Relaxed crystal structures

PbBi4Si5O18 (Pm), relaxed in r2SCAN:
{"group": "Pm", "cell": {"a": 6.833, "b": 9.788, "c": 7.12, "beta": 121.4}, "sites": [["Pb", "1a", 0.1166, 0, 0.2972], ["Si", "1a", 0.7129, 0, 0.7656], ["Si", "1a", 0.2309, 0, 0.9083], ["O", "1a", 0.3267, 0, 0.1741], ["O", "1a", 0.784, 0, 0.02], ["O", "1a", 0.9492, 0, 0.7552], ["O", "2c", 0.0649, 0.179, 0.4079], ["O", "2c", 0.5631, 0.1342, 0.6289], ["O", "2c", 0.3357, 0.1402, 0.8805], ["Bi", "2c", 0.3532, 0.284, 0.6703], ["Si", "1b", 0.9352, 0.5, 0.7289], ["Si", "1b", 0.2833, 0.5, 0.2157], ["Si", "1b", 0.7872, 0.5, 0.0644], ["O", "1b", 0.7537, 0.5, 0.8161], ["O", "1b", 0.1913, 0.5, 0.953], ["O", "1b", 0.0603, 0.5, 0.2459], ["O", "2c", 0.922, 0.3633, 0.5955], ["O", "2c", 0.4207, 0.3622, 0.3356], ["O", "2c", 0.6639, 0.3629, 0.078], ["Bi", "2c", 0.677, 0.2346, 0.3322]]}

BaPbBi4PdTiSi12O36 (P312), relaxed in r2SCAN:
{"group": "P312", "cell": {"a": 6.72, "c": 19.215}, "sites": [["Ba", "1a", 0, 0, 0], ["Pb", "1d", "1/3", "2/3", 0.5], ["Bi", "2g", 0, 0, 0.2365], ["Bi", "2h", "1/3", "2/3", 0.2655], ["Pd", "1b", 0, 0, 0.5], ["Ti", "1c", "1/3", "2/3", 0], ["Si", "6l", 0.3826, 0.1171, 0.3765], ["Si", "6l", 0.4501, 0.0482, 0.8749], ["O", "6l", 0.0016, 0.2544, 0.3049], ["O", "6l", 0.0172, 0.2597, 0.4456], ["O", "6l", 0.0776, 0.4116, 0.8024], ["O", "6l", 0.1015, 0.4214, 0.9423], ["O", "6l", 0.4152, 0.1412, 0.1223], ["O", "6l", 0.4739, 0.0817, 0.6219]]}

BaPbBi4NiTiSi12O36 (P312), relaxed in r2SCAN:
{"group": "P312", "cell": {"a": 6.685, "c": 19.114}, "sites": [["Ba", "1a", 0, 0, 0], ["Pb", "1d", "1/3", "2/3", 0.5], ["Bi", "2g", 0, 0, 0.2373], ["Bi", "2h", "1/3", "2/3", 0.2682], ["Ni", "1b", 0, 0, 0.5], ["Ti", "1c", "1/3", "2/3", 0], ["Si", "6l", 0.3779, 0.1213, 0.3801], ["Si", "6l", 0.4492, 0.0472, 0.8736], ["O", "6l", -0.0079, 0.2505, 0.3062], ["O", "6l", 0.018, 0.2431, 0.4472], ["O", "6l", 0.0798, 0.4118, 0.8009], ["O", "6l", 0.1014, 0.4209, 0.9418], ["O", "6l", 0.4139, 0.1402, 0.1238], ["O", "6l", 0.4781, 0.0784, 0.6162]]}

BaPbBi4NiTiSi12O36 (P3), relaxed in r2SCAN:
{"group": "P3", "cell": {"a": 6.68, "c": 19.185}, "sites": [["Ni", "1b", "1/3", "2/3", 0.1218], ["Pb", "1c", "2/3", "1/3", 0.1227], ["Ti", "1b", "1/3", "2/3", 0.8721], ["Ba", "1c", "2/3", "1/3", 0.8758], ["Bi", "1b", "1/3", "2/3", 0.3838], ["Bi", "1c", "2/3", "1/3", 0.3532], ["Bi", "1c", "2/3", "1/3", 0.6343], ["Bi", "1b", "1/3", "2/3", 0.6056], ["Si", "3d", 0.7088, 0.9207, 0.001], ["O", "3d", 0.8126, 0.7441, 0.002], ["O", "3d", 0.5641, 0.9089, 0.0699], ["O", "3d", 0.5742, 0.9052, 0.9299], ["Si", "3d", 0.0762, 0.2888, 0.241], ["O", "3d", 0.255, 0.1891, 0.2369], ["O", "3d", 0.0888, 0.4431, 0.1746], ["O", "3d", 0.0823, 0.4067, 0.3149], ["Si", "3d", 0.9343, 0.7156, 0.4936], ["O", "3d", 0.7478, 0.8047, 0.4935], ["O", "3d", 0.9232, 0.5801, 0.423], ["O", "3d", 0.9239, 0.5811, 0.5644], ["Si", "3d", 0.0662, 0.2855, 0.7471], ["O", "3d", 0.2521, 0.1946, 0.7501], ["O", "3d", 0.0758, 0.4101, 0.6741], ["O", "3d", 0.0843, 0.4367, 0.8144]]}

Bi8Al2CrSi9O36 (Pm), relaxed in r2SCAN:
{"group": "Pm", "cell": {"a": 6.909, "b": 19.251, "c": 6.841, "beta": 119.98}, "sites": [["Cr", "1a", 0.07, 0, 0.2917], ["Al", "1a", 0.7172, 0, 0.769], ["Al", "1a", 0.221, 0, 0.9164], ["O", "1a", 0.2533, 0, 0.2032], ["O", "1a", 0.8142, 0, 0.069], ["O", "1a", 0.941, 0, 0.7254], ["O", "2c", 0.0965, 0.0692, 0.4383], ["O", "2c", 0.5806, 0.0787, 0.6538], ["O", "2c", 0.3708, 0.0754, 0.9446], ["Bi", "2c", 0.3818, 0.1459, 0.7238], ["Bi", "2c", 0.6597, 0.1151, 0.3574], ["Si", "2c", 0.935, 0.254, 0.7207], ["Si", "2c", 0.2786, 0.2543, 0.214], ["Si", "2c", 0.7909, 0.2537, 0.0687], ["O", "2c", 0.7567, 0.2547, 0.8123], ["O", "2c", 0.1888, 0.2539, 0.9429], ["O", "2c", 0.0584, 0.2551, 0.2472], ["O", "2c", 0.9164, 0.1844, 0.5833], ["O", "2c", 0.4141, 0.1847, 0.3339], ["O", "2c", 0.6723, 0.1818, 0.0778], ["O", "2c", 0.9216, 0.3243, 0.586], ["O", "2c", 0.4149, 0.324, 0.3371], ["O", "2c", 0.6624, 0.3217, 0.083], ["Bi", "2c", 0.6663, 0.389, 0.3348], ["Bi", "2c", 0.3317, 0.3648, 0.6648], ["Si", "1b", 0.0644, 0.5, 0.2781], ["Si", "1b", 0.7209, 0.5, 0.7862], ["Si", "1b", 0.211, 0.5, 0.933], ["O", "1b", 0.2431, 0.5, 0.1881], ["O", "1b", 0.8107, 0.5, 0.0569], ["O", "1b", 0.9419, 0.5, 0.7535], ["O", "2c", 0.0789, 0.4302, 0.4149], ["O", "2c", 0.5845, 0.4302, 0.664], ["O", "2c", 0.3337, 0.4304, 0.9196]]}

Bi8Al2CrSi9O36 (P1), relaxed in r2SCAN:
{"group": "P1", "cell": {"a": 6.951, "b": 19.201, "c": 6.867, "alpha": 89.85, "beta": 120.56, "gamma": 89.99}, "sites": [["Cr", "1a", 0.0651, -0.0041, 0.2837], ["Si", "1a", 0.7106, -0.0026, 0.7687], ["Al", "1a", 0.2124, -0.0016, 0.9136], ["O", "1a", 0.2491, -0.0044, 0.2008], ["O", "1a", 0.8056, -0.0055, 0.0497], ["O", "1a", 0.9246, -0.005, 0.7368], ["O", "1a", 0.0863, 0.0646, 0.4231], ["O", "1a", 0.0889, 0.9275, 0.4345], ["O", "1a", 0.5748, 0.0682, 0.6676], ["O", "1a", 0.5748, 0.9254, 0.6615], ["O", "1a", 0.3473, 0.0741, 0.9283], ["O", "1a", 0.3545, 0.9216, 0.9369], ["Bi", "1a", 0.3853, 0.1483, 0.7286], ["Bi", "1a", 0.3718, 0.8523, 0.7178], ["Bi", "1a", 0.6628, 0.1169, 0.3381], ["Bi", "1a", 0.6551, 0.8836, 0.3409], ["Si", "1a", 0.9382, 0.2498, 0.7161], ["Si", "1a", 0.2862, 0.252, 0.2171], ["Al", "1a", 0.799, 0.2539, 0.0689], ["O", "1a", 0.7555, 0.247, 0.7943], ["O", "1a", 0.1939, 0.2479, 0.9429], ["O", "1a", 0.0813, 0.2525, 0.2637], ["O", "1a", 0.9312, 0.18, 0.577], ["O", "1a", 0.4242, 0.1807, 0.3384], ["O", "1a", 0.6598, 0.176, 0.0703], ["O", "1a", 0.9296, 0.3199, 0.5802], ["O", "1a", 0.4291, 0.3212, 0.3342], ["O", "1a", 0.6511, 0.3271, 0.0638], ["Bi", "1a", 0.6734, 0.3868, 0.3286], ["Bi", "1a", 0.3428, 0.364, 0.6745], ["Si", "1a", 0.933, 0.7473, 0.7203], ["Si", "1a", 0.2792, 0.7473, 0.2145], ["Si", "1a", 0.7929, 0.7468, 0.0697], ["O", "1a", 0.7574, 0.7491, 0.8135], ["O", "1a", 0.188, 0.7506, 0.9431], ["O", "1a", 0.0607, 0.7481, 0.2483], ["O", "1a", 0.9151, 0.8169, 0.579], ["O", "1a", 0.4141, 0.8177, 0.3374], ["O", "1a", 0.6697, 0.8192, 0.0761], ["O", "1a", 0.9188, 0.6768, 0.5896], ["O", "1a", 0.4168, 0.6779, 0.3343], ["O", "1a", 0.6673, 0.6795, 0.0869], ["Bi", "1a", 0.6663, 0.6099, 0.337], ["Bi", "1a", 0.332, 0.6345, 0.6657], ["Si", "1a", 0.0659, 0.5008, 0.2791], ["Si", "1a", 0.7212, 0.5014, 0.7861], ["Si", "1a", 0.2096, 0.5013, 0.9337], ["O", "1a", 0.2424, 0.5036, 0.1885], ["O", "1a", 0.8117, 0.5033, 0.0567], ["O", "1a", 0.9403, 0.5041, 0.7531], ["O", "1a", 0.084, 0.4312, 0.4159], ["O", "1a", 0.5845, 0.4321, 0.6672], ["O", "1a", 0.3272, 0.4317, 0.9171], ["O", "1a", 0.0772, 0.5712, 0.4154], ["O", "1a", 0.5841, 0.572, 0.6613], ["O", "1a", 0.3367, 0.5712, 0.9234]]}
